Relaxed surfaces of SnMg6Pd3 (P4/mmm)

Miller indices refer to the conventional cell with roughly a = 3.2 Å, c = 18.0 Å. A slab's termination, or an adsorbate's site, needn't be the most stable one. Unless it was free, the lattice is the bulk crystal's, which may come from another functional.

A (001) slab (6 Mg, 3 Pd and 1 Sn atoms), relaxed in PBEsol with the first 5 atoms held:
10
Lattice="3.1128 0 0 0 3.1128 0 0 0 31.0601" pbc="T T F"
Mg 0 0 11.889
Pd 1.556 1.556 13.49
Mg 0 0 15.102
Pd 1.556 1.556 16.712
Mg 0 0 18.321
Sn 0 0 7.234
Mg 1.556 1.556 9.517
Pd 1.556 1.556 19.938
Mg 0 0 21.483
Mg 1.556 1.556 23.731

A (001) slab (6 Mg, 3 Pd and 1 Sn atoms), relaxed in PBEsol with the first 5 atoms held:
10
Lattice="3.1128 0 0 0 3.1128 0 0 0 31.058" pbc="T T F"
Pd 1.556 1.556 11.983
Mg 0 0 13.592
Pd 1.556 1.556 15.204
Mg 0 0 16.806
Mg 1.556 1.556 19.171
Mg 0 0 7.254
Pd 1.556 1.556 8.753
Mg 0 0 10.401
Sn 0 0 21.473
Mg 1.556 1.556 23.814

A (001) slab (24 Mg, 12 Pd and 4 Sn atoms), relaxed in PBEsol:
40
Lattice="4.4022 0 0 0 8.8045 0 0 0 33.4236" pbc="T T F"
Sn 0 0.085 7.465
Sn 2.201 2.116 7.465
Mg 2.201 4.396 9.53
Mg 0 6.61 9.53
Mg 0 2.243 9.617
Mg 2.201 8.762 9.617
Mg 2.201 2.211 11.921
Mg 0 4.411 11.885
Mg 2.201 6.595 11.885
Mg 0 8.794 11.921
Pd 2.201 0 13.486
Pd 0 2.201 13.486
Pd 2.201 4.407 13.477
Pd 0 6.599 13.477
Mg 0 0.003 15.107
Mg 2.201 2.198 15.107
Mg 0 4.398 15.098
Mg 2.201 6.607 15.098
Pd 0 2.202 16.725
Pd 2.201 4.401 16.699
Pd 0 6.604 16.699
Pd 2.201 8.803 16.725
Mg 2.201 2.205 18.325
Mg 0 4.406 18.316
Mg 2.201 6.6 18.316
Mg 0 8.801 18.325
Pd 2.201 0.004 19.947
Pd 0 2.197 19.947
Pd 2.201 4.402 19.938
Pd 0 6.604 19.938
Mg 0 0.009 21.538
Mg 2.201 2.192 21.538
Mg 0 4.392 21.502
Mg 2.201 6.613 21.502
Mg 2.201 4.36 23.807
Mg 0 6.645 23.807
Mg 0 2.207 23.893
Mg 2.201 8.798 23.893
Sn 0 4.487 25.958
Sn 2.201 6.519 25.958
